Relaxed point defects in AsN17Zr9Li18 (P3m1)

Each is one defect in a periodic cell, named by the atoms that it adds and removes. Nearby atoms may have rearranged, and its site needn't be the most stable one. Unless it was free, the lattice is the bulk crystal's, which may come from another functional.

One N vacancy (As3Li54N50Zr27), relaxed in r2SCAN:
134
Lattice="9.9421 0 -5.5637 -4.971 8.6101 -5.5637 4.971 8.6101 5.5637" pbc="T T T"
As 4.974 8.612 -9.537
Li 3.063 7.522 -8.923
Li 6.877 7.505 -8.91
Li 4.974 10.815 -8.924
Li 6.617 5.655 -7.679
Li 6.698 11.504 -7.676
Li 1.624 8.656 -7.647
Li 4.966 8.63 -7.347
N 4.961 4.771 -6.805
N 8.289 4.787 -6.816
N 0.006 7.657 -6.805
N 1.664 10.525 -6.785
N 8.3 10.523 -6.802
N 6.633 13.39 -6.807
N 3.289 7.64 -6.717
N 6.663 7.631 -6.732
N 4.977 10.569 -6.722
Zr 4.992 6.617 -5.606
Zr 1.661 6.697 -5.598
Zr 8.296 6.67 -5.628
Zr 3.23 9.617 -5.566
Zr 6.732 9.609 -5.593
Zr 4.989 12.413 -5.611
Zr 6.64 3.828 -5.503
Zr 3.353 3.887 -5.543
Zr 0.014 9.555 -5.509
Zr 9.935 9.565 -5.503
Zr 1.679 12.443 -5.525
Zr 8.276 12.443 -5.534
N 8.26 2.917 -4.353
N 6.677 5.679 -4.353
N 9.947 5.734 -4.36
N 8.254 14.304 -4.353
N 4.985 2.884 -4.331
N 0 5.739 -4.348
N 3.285 5.686 -4.338
N -1.592 8.598 -4.348
N 1.607 8.615 -4.332
N 8.359 8.618 -4.35
N -0.003 11.464 -4.329
N 3.292 11.525 -4.331
N 6.659 11.54 -4.344
N 9.942 11.481 -4.337
N 4.95 14.372 -4.347
As 5.007 8.59 -3.916
Li -1.651 4.796 -3.482
Li 1.647 4.793 -3.482
Li 8.327 4.791 -3.489
Li 11.576 4.789 -3.48
Li 0.008 7.627 -3.472
Li 9.939 7.616 -3.49
Li 3.332 13.37 -3.451
Li 6.619 13.41 -3.482
Li 5.008 16.278 -3.459
Li 6.632 1.907 -3.445
Li 3.387 1.958 -3.407
Li 4.966 4.788 -3.44
Li 6.937 7.479 -3.426
Li -1.651 10.512 -3.439
Li 1.649 10.536 -3.429
Li 11.592 10.532 -3.437
Li 8.282 10.554 -3.439
Li 0.01 13.314 -3.403
Li 9.929 13.377 -3.443
Li 3.075 7.503 -3.334
Li 4.984 10.807 -3.337
Li -0.002 5.721 -2.164
Li 1.705 2.889 -2.122
Li 5.011 2.88 -2.071
Li 8.23 2.894 -2.099
Li 6.638 5.581 -2.13
Li 3.315 5.656 -2.102
Li 9.929 5.745 -2.13
Li -1.587 8.643 -2.107
Li 1.595 8.649 -2.109
Li 8.42 8.697 -2.135
Li 11.521 8.651 -2.118
Li -0.002 11.451 -2.068
Li 3.263 11.499 -2.1
Li 6.692 11.53 -2.098
Li 9.95 11.478 -2.082
Li 1.664 14.295 -2.106
Li 8.29 14.309 -2.114
Li 4.974 14.374 -2.142
Li 4.989 8.603 -1.711
N 0.009 7.637 -1.251
N 0.001 1.943 -1.182
N 3.335 1.927 -1.244
N 1.649 4.769 -1.247
N 4.978 4.763 -1.226
N 8.292 4.781 -1.222
N 13.217 7.632 -1.186
N 9.943 7.652 -1.23
N 1.654 10.527 -1.236
N 8.299 10.54 -1.228
N 11.587 10.53 -1.243
N 0.006 13.376 -1.245
N 3.328 13.393 -1.248
N 6.631 13.417 -1.241
N 1.7 16.246 -1.171
N 3.281 7.608 -1.139
N 4.993 10.58 -1.137
Zr 1.742 0.983 -0.052
Zr 1.607 6.69 -0.061
Zr 11.625 6.704 -0.058
Zr 13.168 9.625 -0.057
Zr 4.945 12.485 -0.051
Zr 0.005 3.827 -0.05
Zr 3.29 3.764 0.028
Zr 3.211 9.619 -0.037
Zr 9.946 9.556 0.031
Zr 1.658 12.438 0.042
Zr 0.014 15.192 -0.034
Zr 3.331 15.317 -0.031
Zr 4.835 6.493 0.062
Zr 8.381 6.645 0.064
Zr 6.734 9.793 0.063
N 1.69 2.92 1.214
N 3.294 5.674 1.236
N 6.668 5.699 1.204
N 1.596 8.612 1.219
N 8.343 8.606 1.201
N 11.547 8.614 1.212
N 3.275 11.535 1.219
N 6.671 11.534 1.239
N 1.679 14.297 1.214
As 4.999 8.594 1.551
Li 3.055 7.532 2.216
Li 6.884 7.514 2.194
Li 4.936 10.805 2.22
Li 3.327 5.672 3.445
Li 8.349 8.646 3.454
Li 3.236 11.53 3.453
Li 4.973 8.593 3.755
